Relaxed structures from a DFT study of Sb substituting for Si at the (101) twin boundary in MnP-type NiSi

They can include metastable forms and reference structures, such as a clean host or a free molecule. Learned potentials proposed many of the starting structures, and made any amorphous part.

A slab (Ni112SbSi111), relaxed in r2SCAN with the first 40 atoms held:
224
Lattice="6.6893 7.5588 0 -6.6893 7.5588 0 0 0 38.27" pbc="T T F"
Ni -0.835 4.032 16.086
Ni -0.835 11.591 16.086
Ni 2.51 3.987 16.232
Si -2.513 5.596 16.167
Si 0.843 5.596 16.166
Si 4.176 5.596 16.167
Ni 2.51 11.546 16.232
Si 0.843 13.155 16.166
Ni -5.717 7.916 16.297
Ni -2.641 7.917 16.297
Ni 0.972 7.916 16.297
Ni 4.048 7.916 16.297
Ni -2.233 2.606 17.647
Ni 0.563 2.605 17.648
Ni -2.233 10.165 17.647
Ni 0.563 10.163 17.648
Si -0.835 8.24 17.679
Si 5.854 8.24 17.679
Si -4.179 8.942 17.774
Si 2.51 8.942 17.774
Si -4.178 5.164 18.203
Si 2.511 5.164 18.203
Si -0.835 4.461 18.295
Ni -2.232 6.383 18.331
Ni 0.562 6.382 18.329
Ni 4.457 6.383 18.331
Si -0.835 12.02 18.295
Ni 0.562 13.941 18.329
Ni -2.638 4.144 19.686
Ni 0.971 4.143 19.681
Ni -2.638 11.704 19.686
Ni 0.971 11.702 19.681
Si 0.845 1.825 19.814
Ni -4.18 7.777 19.752
Ni 2.509 7.777 19.752
Si -2.514 9.383 19.81
Si 0.845 9.383 19.814
Si 4.175 9.383 19.81
Ni -0.833 7.823 19.89
Ni 5.856 7.823 19.89
Ni -0.835 3.484 6.492
Ni 2.509 3.48 6.495
Si -4.181 5.721 6.547
Si -0.835 5.726 6.549
Si 2.512 5.721 6.547
Ni -5.85 7.279 6.546
Ni -2.513 7.28 6.547
Ni 0.842 7.28 6.546
Ni 4.181 7.28 6.547
Ni -0.835 11.04 6.491
Ni 2.509 11.039 6.495
Si -0.835 13.282 6.548
Si -0.835 1.274 7.083
Si -4.182 8.833 7.093
Si -0.836 8.831 7.085
Si 2.51 8.832 7.093
Si -2.506 3.149 7.879
Si 0.835 3.148 7.879
Si -2.506 10.707 7.879
Si 0.836 10.706 7.878
Si -2.507 6.268 8.537
Si 0.837 6.268 8.537
Si 4.184 6.268 8.538
Si 0.836 13.827 8.537
Ni -0.835 4.717 8.747
Ni 2.51 4.717 8.747
Ni -0.834 12.275 8.748
Ni 2.509 12.276 8.747
Ni 0.831 0.975 8.787
Ni -2.503 8.533 8.787
Ni 0.832 8.533 8.787
Ni 4.188 8.533 8.787
Ni -4.18 6.922 10.149
Ni 2.51 6.922 10.149
Ni -2.508 3.211 10.177
Ni 0.836 3.211 10.177
Ni -0.835 6.919 10.155
Ni 5.854 6.92 10.155
Ni -2.508 10.77 10.176
Ni 0.836 10.77 10.177
Si -0.836 1.619 10.319
Si -4.181 9.183 10.303
Si -0.837 9.177 10.318
Si 2.509 9.183 10.303
Si -0.834 4.714 10.987
Si 2.511 4.719 10.982
Si -0.834 12.272 10.987
Si 2.511 12.278 10.982
Si -5.854 6.637 11.704
Si -2.505 6.638 11.704
Si 0.835 6.638 11.704
Si 4.184 6.638 11.704
Si 0.837 2.176 12.282
Si -2.505 9.734 12.282
Si 0.837 9.735 12.282
Si 4.184 9.734 12.283
Ni -4.18 8.157 12.445
Ni 2.51 8.157 12.445
Ni -2.512 4.43 12.55
Ni -0.834 8.155 12.487
Ni 5.856 8.155 12.487
Ni -2.512 11.989 12.55
Ni 0.845 4.431 12.55
Ni 0.845 11.99 12.551
Ni -0.836 2.787 13.848
Ni -0.836 10.346 13.848
Ni -4.18 10.383 13.853
Ni 2.509 10.383 13.854
Ni -5.858 6.643 13.975
Ni -2.504 6.643 13.974
Ni 0.832 6.643 13.975
Ni 4.186 6.643 13.974
Si -0.836 5.077 14.112
Si -0.836 12.636 14.112
Si -4.18 5.074 14.173
Si 2.51 5.074 14.173
Si -4.18 8.181 14.673
Si 2.51 8.181 14.673
Si -0.835 8.145 14.798
Si 5.854 8.145 14.798
Si 0.834 2.522 15.405
Si -2.506 10.081 15.405
Si 0.834 10.081 15.405
Si 4.183 10.081 15.405
Si -2.505 6.311 20.573
Si 0.834 6.307 20.569
Si 4.185 6.311 20.573
Si 0.834 13.867 20.569
Si -0.834 4.372 21.179
Si -0.833 11.933 21.18
Si 2.509 4.408 21.303
Si 2.508 11.969 21.305
Si -4.177 8.866 21.808
Si 2.508 8.864 21.808
Si -0.837 1.309 21.866
Si -0.835 8.865 21.866
Ni -2.506 2.872 22.01
Ni 0.832 2.873 22.001
Ni -2.501 10.431 22.011
Ni 0.831 10.432 22.005
Ni -4.184 6.615 22.124
Ni -0.832 6.577 22.128
Ni 2.505 6.613 22.123
Ni -0.831 14.138 22.129
Ni -5.845 8.224 23.432
Ni -2.508 8.222 23.437
Ni 0.843 8.222 23.437
Ni 4.173 8.222 23.436
Ni -0.831 4.38 23.491
Ni 2.508 4.381 23.533
Ni -0.827 11.939 23.495
Ni 2.503 11.939 23.536
Si -2.507 5.955 23.665
Si 0.837 5.969 23.695
Si 4.185 5.955 23.664
Si 0.837 13.531 23.701
Si -2.513 2.867 24.28
Si 0.835 2.864 24.269
Si -2.499 10.426 24.281
Si 0.834 10.421 24.273
Si -0.827 0.945 24.991
Si -4.186 8.51 24.998
Si -0.825 8.507 25.005
Si 2.5 8.512 25.007
Si -0.828 5.411 25.635
Si 2.499 5.418 25.649
Si -0.823 12.971 25.642
Si -4.194 5.42 25.655
Ni -2.507 7.002 25.746
Ni 4.18 7.002 25.744
Ni -0.832 3.155 25.834
Ni 2.505 3.158 25.841
Ni -5.855 6.996 25.838
Ni 0.834 7 25.831
Ni -0.819 10.716 25.852
Ni 2.491 10.719 25.856
Ni -2.508 4.77 27.173
Ni 0.836 4.791 27.224
Ni 4.186 4.767 27.173
Ni -4.183 8.484 27.256
Ni -0.819 8.496 27.274
Ni 2.496 8.495 27.269
Ni 5.858 8.482 27.252
Ni 0.838 12.352 27.258
Si 0.836 2.509 27.419
Si -2.502 10.086 27.441
Si 4.177 10.086 27.435
Si 0.838 10.081 27.483
Si -2.504 6.943 27.962
Si 4.179 6.94 27.96
Si -5.853 7.004 28.185
Si 0.838 6.999 28.18
Si -4.163 5.051 28.823
Si -0.84 5.065 28.799
Si 2.513 5.061 28.799
Si -0.851 12.608 28.82
Si -0.914 2.001 29.296
Si -4.108 9.563 29.303
Si 2.588 9.569 29.345
Si -0.909 9.572 29.351
Ni 0.832 3.48 29.486
Ni -2.487 3.624 29.598
Ni -3.961 7.273 29.639
Ni -1.049 7.26 29.637
Ni 2.724 7.258 29.634
Ni 5.633 7.272 29.635
Ni 0.841 11.042 29.556
Ni -2.528 11.181 29.602
Ni -0.416 5.117 30.994
Ni 2.092 5.113 30.992
Ni -4.582 5.202 30.995
Si -5.857 7.145 31.042
Si 0.841 7.069 31.047
Ni -0.436 12.758 30.991
Si -2.491 5.909 31.149
Si 4.164 5.911 31.163
Ni -0.368 1.548 31.333
Si -2.515 8.413 31.336
Si 4.188 8.395 31.349
Ni -4.653 9.1 31.342
Ni -0.366 9.005 31.37
Ni 2.041 9.011 31.362
Si 0.84 3.411 31.847
Sb 0.835 11.022 32.322

A slab (Ni112SbSi111), relaxed in r2SCAN with the first 40 atoms held:
224
Lattice="6.6893 7.5588 0 -6.6893 7.5588 0 0 0 38.27" pbc="T T F"
Ni -0.835 4.032 16.086
Ni -0.835 11.591 16.086
Ni 2.51 3.987 16.232
Si -2.513 5.596 16.167
Si 0.843 5.596 16.166
Si 4.176 5.596 16.167
Ni 2.51 11.546 16.232
Si 0.843 13.155 16.166
Ni -5.717 7.916 16.297
Ni -2.641 7.917 16.297
Ni 0.972 7.916 16.297
Ni 4.048 7.916 16.297
Ni -2.233 2.606 17.647
Ni 0.563 2.605 17.648
Ni -2.233 10.165 17.647
Ni 0.563 10.163 17.648
Si -0.835 8.24 17.679
Si 5.854 8.24 17.679
Si -4.179 8.942 17.774
Si 2.51 8.942 17.774
Si -4.178 5.164 18.203
Si 2.511 5.164 18.203
Si -0.835 4.461 18.295
Ni -2.232 6.383 18.331
Ni 0.562 6.382 18.329
Ni 4.457 6.383 18.331
Si -0.835 12.02 18.295
Ni 0.562 13.941 18.329
Ni -2.638 4.144 19.686
Ni 0.971 4.143 19.681
Ni -2.638 11.704 19.686
Ni 0.971 11.702 19.681
Si 0.845 1.825 19.814
Ni -4.18 7.777 19.752
Ni 2.509 7.777 19.752
Si -2.514 9.383 19.81
Si 0.845 9.383 19.814
Si 4.175 9.383 19.81
Ni -0.833 7.823 19.89
Ni 5.856 7.823 19.89
Ni -0.836 3.482 6.494
Ni 2.509 3.48 6.497
Si -4.181 5.72 6.549
Si 2.511 5.72 6.549
Ni -5.85 7.278 6.548
Ni -2.513 7.279 6.549
Ni 0.841 7.279 6.549
Ni 4.179 7.279 6.549
Ni -0.836 11.039 6.494
Ni 2.509 11.038 6.497
Si -0.836 5.725 6.551
Si -0.835 13.282 6.551
Si -0.836 1.273 7.085
Si -4.182 8.832 7.095
Si -0.836 8.831 7.087
Si 2.51 8.832 7.095
Si -2.506 3.147 7.881
Si 0.835 3.147 7.88
Si -2.507 10.706 7.881
Si 0.835 10.705 7.88
Si -2.507 6.267 8.539
Si 0.837 6.267 8.539
Si 4.183 6.267 8.539
Si 0.836 13.826 8.539
Ni -0.835 4.716 8.749
Ni 2.51 4.716 8.748
Ni -0.835 12.274 8.749
Ni 2.509 12.275 8.748
Ni 0.831 0.974 8.789
Ni -2.503 8.533 8.789
Ni 0.832 8.533 8.789
Ni 4.187 8.533 8.789
Ni -4.181 6.921 10.15
Ni 2.509 6.921 10.15
Ni -2.508 3.21 10.178
Ni 0.835 3.211 10.178
Ni -0.836 6.919 10.156
Ni 5.854 6.919 10.156
Ni -2.508 10.769 10.178
Ni 0.835 10.769 10.178
Si -0.837 1.618 10.32
Si -4.182 9.183 10.304
Si -0.837 9.177 10.32
Si 2.508 9.182 10.303
Si -0.834 4.713 10.988
Si 2.511 4.719 10.983
Si -0.834 12.272 10.988
Si 2.511 12.277 10.983
Si -5.854 6.637 11.705
Si -2.506 6.638 11.705
Si 0.835 6.637 11.704
Si 4.184 6.638 11.705
Si 0.837 2.176 12.283
Si -2.505 9.733 12.283
Si 0.837 9.734 12.283
Si 4.184 9.734 12.283
Ni -4.18 8.157 12.446
Ni 2.51 8.157 12.446
Ni -0.834 8.155 12.488
Ni 5.856 8.155 12.488
Ni -2.512 4.43 12.551
Ni 0.845 4.431 12.551
Ni -2.512 11.989 12.551
Ni 0.845 11.989 12.551
Ni -0.836 2.787 13.849
Ni -0.836 10.346 13.848
Ni -4.18 10.382 13.854
Ni 2.509 10.382 13.854
Ni -5.858 6.643 13.975
Ni -2.504 6.643 13.975
Ni 0.832 6.643 13.975
Ni 4.186 6.642 13.975
Si -0.836 5.077 14.112
Si -0.836 12.636 14.112
Si -4.18 5.074 14.173
Si 2.509 5.074 14.173
Si -4.18 8.181 14.674
Si 2.51 8.181 14.674
Si -0.835 8.145 14.798
Si 5.854 8.145 14.798
Si 0.834 2.522 15.406
Si -2.506 10.08 15.405
Si 0.834 10.081 15.406
Si 4.183 10.08 15.405
Si -2.505 6.311 20.571
Si 0.835 6.308 20.569
Si 4.185 6.31 20.571
Si 0.833 13.867 20.569
Si -0.832 4.373 21.176
Si -0.833 11.931 21.178
Si 2.508 4.409 21.303
Si 2.507 11.968 21.301
Si -4.181 8.864 21.811
Si 2.509 8.864 21.812
Si -0.834 1.306 21.869
Si -0.833 8.865 21.869
Ni -2.503 2.87 22.007
Ni 0.832 2.871 22.01
Ni -2.503 10.429 22.008
Ni 0.832 10.43 22.009
Ni -4.185 6.614 22.12
Ni -0.832 6.577 22.125
Ni 2.507 6.614 22.122
Ni -0.834 14.137 22.127
Ni -2.512 8.219 23.434
Ni 4.177 8.219 23.439
Ni -0.828 4.376 23.485
Ni 2.509 4.379 23.531
Ni -5.847 8.222 23.451
Ni 0.846 8.222 23.45
Ni -0.831 11.937 23.489
Ni 2.505 11.935 23.527
Si -2.506 5.951 23.66
Si 0.839 5.966 23.685
Si 4.185 5.956 23.673
Si 0.835 13.525 23.685
Si -2.506 2.861 24.272
Si 0.834 2.868 24.282
Si -2.505 10.421 24.273
Si 0.835 10.426 24.282
Si -4.18 8.506 25.015
Si -0.833 8.5 25.01
Si 2.512 8.503 25.024
Si 5.855 8.498 25.019
Si -4.188 5.412 25.635
Si -0.829 5.404 25.62
Si 2.511 5.417 25.645
Si -0.837 12.967 25.631
Ni -2.507 6.993 25.75
Ni -0.846 3.15 25.841
Ni 2.517 3.155 25.846
Ni -5.855 6.994 25.827
Ni 0.835 6.994 25.826
Ni 4.183 6.994 25.776
Ni -0.844 10.71 25.841
Ni 2.519 10.712 25.846
Ni -2.505 4.743 27.17
Ni 4.185 4.745 27.198
Ni 0.847 4.798 27.185
Ni 0.827 12.357 27.185
Ni -0.831 0.941 27.291
Ni -4.188 8.491 27.281
Ni -0.824 8.491 27.281
Ni 2.508 8.501 27.291
Si 0.838 2.51 27.393
Si 0.837 10.069 27.393
Si -2.507 10.062 27.461
Si 4.183 10.07 27.487
Si -2.506 6.939 27.971
Si 4.184 6.946 28.009
Si -5.828 6.991 28.164
Si 0.814 6.991 28.164
Si -4.173 5.057 28.738
Si -0.839 5.057 28.739
Si 2.522 5.067 28.785
Si -0.844 12.626 28.787
Ni 0.837 3.533 29.384
Si -4.181 9.547 29.42
Si -0.834 9.548 29.419
Ni 0.84 11.092 29.384
Si -0.825 1.996 29.452
Si 2.5 9.555 29.453
Ni -2.508 3.606 29.621
Ni -3.964 7.225 29.637
Ni -1.05 7.226 29.638
Ni 2.623 7.239 29.592
Ni 5.741 7.24 29.594
Ni -2.508 11.125 29.569
Si -2.507 5.848 30.923
Ni -0.458 5.015 30.955
Ni 2.068 5.029 30.981
Si -5.805 6.953 31.025
Si 0.792 6.954 31.026
Ni -0.392 12.587 30.981
Ni 2.134 12.575 30.956
Si -2.506 9.543 31.343
Si 4.183 9.643 31.425
Ni -0.455 1.217 31.537
Sb 4.183 6.356 31.528
Ni 2.133 8.774 31.539
Ni -4.626 8.861 31.502
Ni -0.386 8.863 31.5
Si 0.764 3.13 31.634
Si 0.916 10.688 31.634

A slab (Ni112SbSi111), relaxed in r2SCAN with the first 40 atoms held:
224
Lattice="6.6893 7.5588 0 -6.6893 7.5588 0 0 0 38.27" pbc="T T F"
Ni -0.835 4.032 16.086
Ni -0.835 11.591 16.086
Ni 2.51 3.987 16.232
Si -2.513 5.596 16.167
Si 0.843 5.596 16.166
Si 4.176 5.596 16.167
Ni 2.51 11.546 16.232
Si 0.843 13.155 16.166
Ni -5.717 7.916 16.297
Ni -2.641 7.917 16.297
Ni 0.972 7.916 16.297
Ni 4.048 7.916 16.297
Ni -2.233 2.606 17.647
Ni 0.563 2.605 17.648
Ni -2.233 10.165 17.647
Ni 0.563 10.163 17.648
Si -0.835 8.24 17.679
Si 5.854 8.24 17.679
Si -4.179 8.942 17.774
Si 2.51 8.942 17.774
Si -4.178 5.164 18.203
Si 2.511 5.164 18.203
Si -0.835 4.461 18.295
Ni -2.232 6.383 18.331
Ni 0.562 6.382 18.329
Ni 4.457 6.383 18.331
Si -0.835 12.02 18.295
Ni 0.562 13.941 18.329
Ni -2.638 4.144 19.686
Ni 0.971 4.143 19.681
Ni -2.638 11.704 19.686
Ni 0.971 11.702 19.681
Si 0.845 1.825 19.814
Ni -4.18 7.777 19.752
Ni 2.509 7.777 19.752
Si -2.514 9.383 19.81
Si 0.845 9.383 19.814
Si 4.175 9.383 19.81
Ni -0.833 7.823 19.89
Ni 5.856 7.823 19.89
Sb 2.511 5.734 6.041
Ni 2.51 3.334 6.446
Ni -0.8 3.464 6.502
Si -4.178 5.72 6.546
Si -0.885 5.683 6.51
Ni -0.869 11.024 6.502
Ni 2.509 11.021 6.485
Si -0.782 13.242 6.51
Ni -5.882 7.27 6.561
Ni -2.475 7.269 6.562
Ni 0.66 7.357 6.553
Ni 4.361 7.356 6.553
Si -4.179 8.763 7.106
Si 2.508 8.809 7.096
Si -0.771 1.308 7.168
Si -0.899 8.867 7.167
Si 0.875 3.138 7.898
Si -2.5 3.152 7.867
Si -2.545 10.697 7.899
Si 0.829 10.71 7.867
Si 0.842 6.292 8.513
Si 4.177 6.292 8.514
Si -2.507 6.248 8.552
Si 0.839 13.807 8.551
Ni -0.804 4.717 8.736
Ni 2.509 4.744 8.713
Ni -0.865 12.277 8.736
Ni 2.51 12.258 8.746
Ni -5.815 8.515 8.82
Ni -2.544 8.515 8.82
Ni 0.846 8.543 8.79
Ni 4.172 8.543 8.789
Ni 2.509 6.928 10.137
Ni -2.49 3.204 10.167
Ni 0.839 3.208 10.184
Ni -4.179 6.906 10.164
Ni -0.838 6.914 10.154
Ni 5.857 6.914 10.154
Ni -2.51 10.767 10.184
Ni 0.818 10.764 10.168
Si -0.83 1.608 10.317
Si -4.18 9.178 10.343
Si -0.843 9.167 10.318
Si 2.509 9.194 10.307
Si -0.829 4.713 10.984
Si 2.511 4.728 10.955
Si -0.839 12.272 10.984
Si 2.511 12.261 10.98
Si -5.856 6.628 11.708
Si -2.503 6.628 11.709
Si 0.836 6.638 11.698
Si 4.183 6.638 11.698
Si 0.836 2.173 12.291
Si -2.505 9.731 12.292
Si 0.832 9.734 12.283
Si 4.189 9.732 12.283
Ni 2.51 8.156 12.438
Ni 0.853 4.431 12.544
Ni -4.179 8.15 12.456
Ni -0.835 8.152 12.49
Ni 5.858 8.152 12.489
Ni -2.52 11.989 12.544
Ni -2.508 4.425 12.551
Ni 0.841 11.985 12.551
Ni -0.835 2.787 13.85
Ni -0.837 10.346 13.85
Ni -4.18 10.381 13.858
Ni 2.51 10.382 13.852
Ni -5.858 6.641 13.978
Ni -2.503 6.641 13.977
Ni 0.835 6.643 13.971
Ni 4.183 6.642 13.97
Si -0.832 5.077 14.109
Si -0.84 12.636 14.109
Si -4.18 5.073 14.171
Si 2.51 5.073 14.172
Si -4.18 8.181 14.679
Si 2.51 8.182 14.67
Si -0.835 8.144 14.798
Si 5.854 8.143 14.798
Si 0.834 2.522 15.407
Si -2.506 10.08 15.407
Si 0.835 10.081 15.405
Si 4.183 10.08 15.404
Si -2.505 6.31 20.572
Si 0.833 6.307 20.57
Si 4.184 6.311 20.572
Si 0.833 13.866 20.57
Si -0.834 4.371 21.178
Si -0.834 11.93 21.178
Si 2.508 4.408 21.302
Si 2.508 11.966 21.302
Si -4.18 8.862 21.81
Si 2.509 8.862 21.81
Si -0.836 1.305 21.868
Si -0.836 8.864 21.868
Ni -2.504 2.868 22.01
Ni 0.832 2.869 22.005
Ni -2.504 10.427 22.01
Ni 0.832 10.428 22.005
Ni -4.183 6.611 22.123
Ni -0.834 6.576 22.129
Ni 2.506 6.612 22.123
Ni -0.834 14.135 22.129
Ni -5.846 8.216 23.444
Ni -2.513 8.214 23.439
Ni 0.843 8.216 23.443
Ni 4.176 8.214 23.439
Ni -0.829 4.374 23.489
Ni 2.505 4.375 23.531
Ni -0.829 11.933 23.489
Ni 2.505 11.934 23.531
Si -2.505 5.948 23.669
Si 4.184 5.948 23.668
Si 0.837 5.963 23.691
Si 0.837 13.522 23.691
Si -2.506 2.858 24.276
Si 0.834 2.858 24.274
Si -2.506 10.417 24.276
Si 0.834 10.417 24.274
Si -0.829 0.936 25.005
Si -4.186 8.5 25.011
Si -0.829 8.495 25.006
Si 2.503 8.5 25.011
Si -4.188 5.41 25.645
Si -0.83 5.402 25.632
Si 2.501 5.41 25.645
Si -0.83 12.961 25.632
Ni -0.837 3.147 25.838
Ni 2.508 3.151 25.844
Ni -5.855 6.984 25.839
Ni -2.508 6.991 25.758
Ni 0.834 6.984 25.839
Ni 4.181 6.991 25.758
Ni -0.837 10.706 25.838
Ni 2.508 10.71 25.844
Ni -2.506 4.737 27.176
Ni 4.184 4.736 27.176
Ni 0.836 4.789 27.213
Ni 0.837 12.348 27.213
Ni -4.193 8.468 27.278
Ni -0.822 8.468 27.276
Ni 2.496 8.468 27.277
Ni 5.868 8.468 27.276
Si 0.837 2.502 27.407
Si -2.508 10.053 27.445
Si 0.837 10.061 27.407
Si 4.181 10.053 27.444
Si -2.507 6.919 27.982
Si 4.183 6.918 27.981
Si -5.853 6.975 28.199
Si 0.837 6.976 28.199
Si -4.162 5.033 28.788
Si -0.852 5.033 28.789
Si 2.527 5.032 28.788
Si -0.852 12.591 28.789
Si -0.849 1.977 29.343
Si -0.848 9.536 29.345
Si 2.52 9.535 29.35
Ni 0.836 3.498 29.448
Si -4.17 9.535 29.352
Ni 0.837 11.057 29.448
Ni -2.509 3.539 29.617
Ni -2.509 11.097 29.616
Ni -3.931 7.225 29.693
Ni -1.084 7.226 29.694
Ni 2.759 7.225 29.693
Ni 5.604 7.226 29.694
Ni -0.414 5.062 30.995
Ni 2.09 5.064 30.993
Si -2.507 5.743 30.987
Si 4.183 5.742 30.987
Ni -0.414 12.621 30.994
Ni 2.09 12.623 30.993
Si -5.853 7.01 31.05
Si 0.837 7.01 31.05
Si -2.504 8.922 31.169
Si 4.185 8.917 31.168
Ni -0.338 1.398 31.417
Ni -4.669 8.947 31.43
Ni 2.02 8.949 31.428
Ni -0.339 8.955 31.42
Si 0.847 3.292 31.797
Si 0.843 10.851 31.797
